Relaxed structures from a DFT study of a free-standing (101) film of 8 cation layers cut from polar orthorhombic (Pca21) Hf0.5Zr0.5O2; polar axis c, Hf and Zr in alternate planes, with 2 × (O replaced by 2 F) on each face per 37 Å² cell

They can include metastable forms, forms that only their symmetry keeps from distorting, and reference structures, such as a clean host or a free molecule. Many lattices were held, and may come from another functional. Learned potentials proposed many of the starting structures, and made any amorphous part.

A film (8 F, 8 Hf, 28 O and 8 Zr atoms), relaxed in r2SCAN+rVV10:
52
Lattice="5.0387 0 0 0 7.3042 0 0 0 30.4" pbc="T T F"
F 1.3 0.118 6.976
F 4.251 0.964 8.673
F 4.21 3.442 8.671
Hf 1.191 0.172 8.864
O 2.324 5.666 8.901
O 1.811 2.196 9.037
Zr 1.032 4.159 9.249
O 5.003 5.966 9.487
Zr 3.439 2.161 10.345
O 2.494 0.194 10.67
F 0.206 1.134 10.804
O 2.38 3.953 10.77
Hf 3.52 5.677 10.774
O 4.899 3.831 11.067
O 2.705 2.063 12.348
O 4.656 6.45 12.33
Zr 1.286 0.289 12.557
O 2.286 5.612 12.613
Hf 1.334 3.687 12.669
O 0.289 2.007 13.218
O 0.241 4.51 14.18
O 2.389 0.271 14.26
Zr 3.7 5.737 14.27
O 2.63 3.665 14.403
Hf 3.703 1.866 14.457
O 4.851 0.071 14.89
O 4.777 2.564 16.021
O 2.634 5.706 16.029
Zr 1.303 3.85 16.137
O 2.386 1.785 16.277
Hf 1.311 7.283 16.322
O 0.188 5.5 16.708
O 2.42 3.887 17.847
O 0.273 0.65 17.919
Zr 3.726 1.933 17.918
Hf 3.78 5.396 18.154
O 2.705 7.187 18.159
O 4.903 3.535 18.441
O 0.089 5.837 19.618
O 2.666 2.138 19.665
Zr 1.468 0.068 19.889
Hf 1.219 3.658 19.94
O 2.585 5.249 20.074
O 0.32 1.654 20.406
O 3.014 0.208 21.283
O 4.787 3.882 21.364
Hf 3.823 2.051 21.639
Zr 3.909 5.685 21.673
F 2.213 3.29 21.888
F 0.62 6.703 21.905
F 4.362 1.632 23.402
F 3.254 5.402 23.424

A film (8 F, 8 Hf, 28 O and 8 Zr atoms), relaxed in r2SCAN+rVV10:
52
Lattice="5.0387 0 0 0 7.3042 0 0 0 30.6" pbc="T T F"
F 1.622 3.9 6.999
F 0.656 0.606 7.374
Zr 1.346 4.183 8.845
O 2.618 5.801 8.874
F 2.37 2.02 8.981
F 4.576 3.16 8.961
Hf 1.385 0.105 9.058
O 0.179 5.807 9.467
O 0.322 1.059 10.515
O 2.342 3.899 10.634
O 2.699 0.207 10.796
Zr 3.752 2.206 10.811
Hf 3.633 5.606 10.798
O 4.747 3.936 11.425
O 4.68 6.475 12.387
Zr 1.289 0.299 12.464
O 2.609 2.116 12.496
O 2.318 5.579 12.56
Hf 1.305 3.749 12.714
O 0.133 1.971 13.077
O 2.299 0.235 14.256
O 0.268 4.563 14.26
Zr 3.666 5.741 14.287
O 2.63 3.696 14.435
Hf 3.652 1.839 14.519
O 4.733 0.095 15.027
O 4.725 2.65 16.05
O 2.634 5.657 16.06
Zr 1.306 3.861 16.163
O 2.341 1.807 16.26
Hf 1.308 7.264 16.37
O 0.224 5.51 16.865
O 0.277 0.753 17.947
Zr 3.701 1.952 17.942
O 2.353 3.796 17.942
O 2.636 7.186 18.076
Hf 3.706 5.395 18.214
O 4.782 3.589 18.69
O 2.603 1.848 19.642
O 4.698 6.153 19.769
Zr 1.321 0.048 19.862
O 2.258 5.38 19.942
Hf 1.402 3.474 19.997
O 0.28 1.778 20.6
O 2.532 0.071 21.528
O 2.843 3.472 21.551
F 0.301 4.322 21.575
Zr 3.563 5.499 21.693
Hf 3.741 1.665 21.819
F 4.944 7.051 22.142
F 3.111 5.467 23.521
F 4.241 2.005 23.601

A film (8 F, 8 Hf, 28 O and 8 Zr atoms), relaxed in r2SCAN+rVV10:
52
Lattice="5.0387 0 0 0 7.3042 0 0 0 30.8" pbc="T T F"
F 1.927 3.98 7.013
F 0.415 0.419 7.667
Zr 1.594 4.013 8.874
F 4.729 3.321 9.043
O 2.45 2.072 9.131
O 2.622 5.816 9.098
Hf 1.519 0.277 9.224
F 0.231 5.795 9.71
O 0.295 1.032 10.647
O 2.319 3.947 10.833
Zr 3.702 2.214 10.878
O 2.698 0.204 11.026
Hf 3.592 5.599 11.049
O 4.728 3.919 11.59
O 2.65 2.132 12.639
O 4.718 6.458 12.566
Zr 1.295 0.327 12.669
O 2.345 5.581 12.761
Hf 1.305 3.743 12.871
O 0.2 1.981 13.319
O 2.328 0.242 14.434
O 0.285 4.564 14.434
Zr 3.692 5.742 14.488
O 2.638 3.694 14.61
Hf 3.666 1.855 14.692
O 4.754 0.1 15.205
O 4.727 2.66 16.237
O 2.64 5.658 16.243
Zr 1.317 3.858 16.332
O 2.349 1.808 16.438
Hf 1.318 7.268 16.556
O 0.226 5.508 17.035
O 0.284 0.756 18.128
Zr 3.706 1.955 18.122
O 2.356 3.798 18.119
O 2.644 7.188 18.258
Hf 3.714 5.394 18.393
O 4.783 3.591 18.878
O 2.608 1.851 19.822
O 4.708 6.153 19.947
Zr 1.328 0.051 20.046
O 2.266 5.381 20.123
Hf 1.409 3.476 20.177
O 0.288 1.78 20.784
O 2.542 0.074 21.707
O 2.85 3.473 21.733
F 0.308 4.323 21.757
Zr 3.57 5.5 21.872
Hf 3.748 1.668 22.002
F 4.954 7.05 22.321
F 3.103 5.475 23.695
F 4.239 1.998 23.787

A film (8 F, 8 Hf, 28 O and 8 Zr atoms), relaxed in r2SCAN+rVV10:
52
Lattice="5.0387 0 0 0 7.3042 0 0 0 30.7" pbc="T T F"
F 1.388 4.109 6.996
F 0.055 0.498 7.674
Zr 1.344 4.116 8.885
O 2.525 5.837 8.961
O 2.128 2.036 9.085
F 4.5 3.232 9.128
Hf 1.209 0.144 9.152
O 0.149 5.699 9.706
Zr 3.452 2.088 10.648
O 0.106 1.009 10.672
O 2.306 3.963 10.803
O 2.512 0.163 10.927
Hf 3.529 5.678 10.862
F 4.675 3.868 11.606
O 4.645 6.416 12.49
Zr 1.201 0.301 12.647
O 2.67 2.087 12.556
O 2.302 5.587 12.725
Hf 1.389 3.725 12.861
O 0.244 2.015 13.326
O 2.324 0.233 14.385
O 0.281 4.555 14.367
Zr 3.678 5.734 14.394
O 2.644 3.676 14.529
Hf 3.67 1.828 14.62
O 4.776 0.081 15.09
O 4.713 2.649 16.173
O 2.639 5.637 16.171
Zr 1.296 3.851 16.275
O 2.344 1.806 16.37
Hf 1.327 7.256 16.475
O 0.224 5.508 16.968
O 0.277 0.746 18.043
Zr 3.701 1.946 18.052
O 2.346 3.789 18.054
O 2.639 7.182 18.18
Hf 3.703 5.386 18.317
O 4.778 3.588 18.797
O 2.598 1.842 19.751
O 4.692 6.15 19.873
Zr 1.315 0.044 19.965
O 2.252 5.377 20.045
Hf 1.399 3.469 20.103
O 0.271 1.772 20.699
O 2.523 0.066 21.632
O 2.836 3.468 21.657
F 0.294 4.318 21.679
Zr 3.556 5.496 21.796
Hf 3.733 1.659 21.921
F 4.935 7.049 22.248
F 3.101 5.466 23.622
F 4.227 1.998 23.704

A film (8 F, 8 Hf, 28 O and 8 Zr atoms), relaxed in r2SCAN+rVV10:
52
Lattice="5.0387 0 0 0 7.3042 0 0 0 30.6" pbc="T T F"
F 1.625 3.902 6.994
F 0.665 0.609 7.363
Zr 1.349 4.186 8.84
O 2.621 5.805 8.867
F 2.371 2.025 8.977
F 4.58 3.161 8.957
Hf 1.388 0.109 9.051
O 0.181 5.811 9.459
O 0.323 1.06 10.507
O 2.346 3.904 10.628
O 2.7 0.211 10.79
Zr 3.757 2.211 10.811
Hf 3.635 5.612 10.79
O 4.75 3.942 11.417
O 4.681 6.479 12.382
Zr 1.29 0.303 12.456
O 2.606 2.121 12.491
O 2.318 5.583 12.554
Hf 1.306 3.755 12.708
O 0.127 1.975 13.064
O 2.298 0.241 14.25
O 0.268 4.566 14.255
Zr 3.665 5.746 14.281
O 2.629 3.7 14.431
Hf 3.651 1.844 14.513
O 4.733 0.1 15.023
O 4.726 2.654 16.046
O 2.633 5.663 16.055
Zr 1.307 3.866 16.16
O 2.342 1.811 16.257
Hf 1.308 7.269 16.366
O 0.225 5.514 16.863
O 0.278 0.758 17.944
Zr 3.701 1.956 17.938
O 2.354 3.801 17.939
O 2.636 7.19 18.073
Hf 3.707 5.399 18.213
O 4.783 3.593 18.689
O 2.604 1.853 19.639
O 4.698 6.159 19.769
Zr 1.322 0.053 19.859
O 2.258 5.383 19.941
Hf 1.402 3.478 19.997
O 0.282 1.78 20.603
O 2.529 0.075 21.525
O 2.842 3.475 21.551
F 0.299 4.326 21.575
Zr 3.559 5.503 21.696
Hf 3.74 1.667 21.819
F 4.937 7.054 22.151
F 3.092 5.473 23.519
F 4.221 2.003 23.606

A film (8 F, 8 Hf, 28 O and 8 Zr atoms), relaxed in r2SCAN+rVV10:
52
Lattice="5.0387 0 0 0 7.3042 0 0 0 30.1" pbc="T T F"
F 0.704 0.588 7.031
F 1.935 4.186 6.978
F 4.586 2.745 8.49
F 2.969 6.325 8.483
Zr 1.251 3.855 8.709
Hf 1.329 0.189 8.773
O 0.36 5.672 9.026
O 2.165 2.019 9.072
O 4.961 0.581 10.197
O 2.579 4.268 10.24
Hf 3.917 5.822 10.447
Zr 3.682 2.188 10.49
O 2.516 0.062 10.719
O 5.031 3.779 10.741
O 2.435 2.327 12.116
O 0.025 5.983 12.122
Zr 1.272 0.321 12.341
Hf 1.256 3.99 12.331
O 4.951 1.87 12.489
O 2.528 5.557 12.539
O 5.034 4.072 13.932
O 2.53 0.455 13.959
Hf 3.791 2.07 14.147
Zr 3.783 5.721 14.136
O 0.014 0.046 14.344
O 2.524 3.679 14.331
O 0.005 2.206 15.757
O 2.532 5.876 15.769
Hf 1.269 0.183 15.955
Zr 1.276 3.834 15.964
O 2.522 1.805 16.154
O 0.018 5.476 16.156
O 0.081 0.365 17.597
O 2.505 4.014 17.58
Zr 3.783 1.927 17.769
Hf 3.8 5.572 17.759
O 5.013 3.579 17.977
O 2.601 7.222 17.982
O 2.524 2.182 19.379
O 0.009 5.782 19.36
Zr 1.368 0.06 19.616
Hf 1.133 3.735 19.646
O 0.074 1.665 19.886
O 2.455 5.293 19.879
O 2.88 0.233 21.036
O 4.685 3.882 21.065
Hf 3.719 2.062 21.326
Zr 3.798 5.699 21.391
F 2.073 3.219 21.613
F 0.457 6.819 21.613
F 4.357 1.672 23.065
F 3.115 5.357 23.122
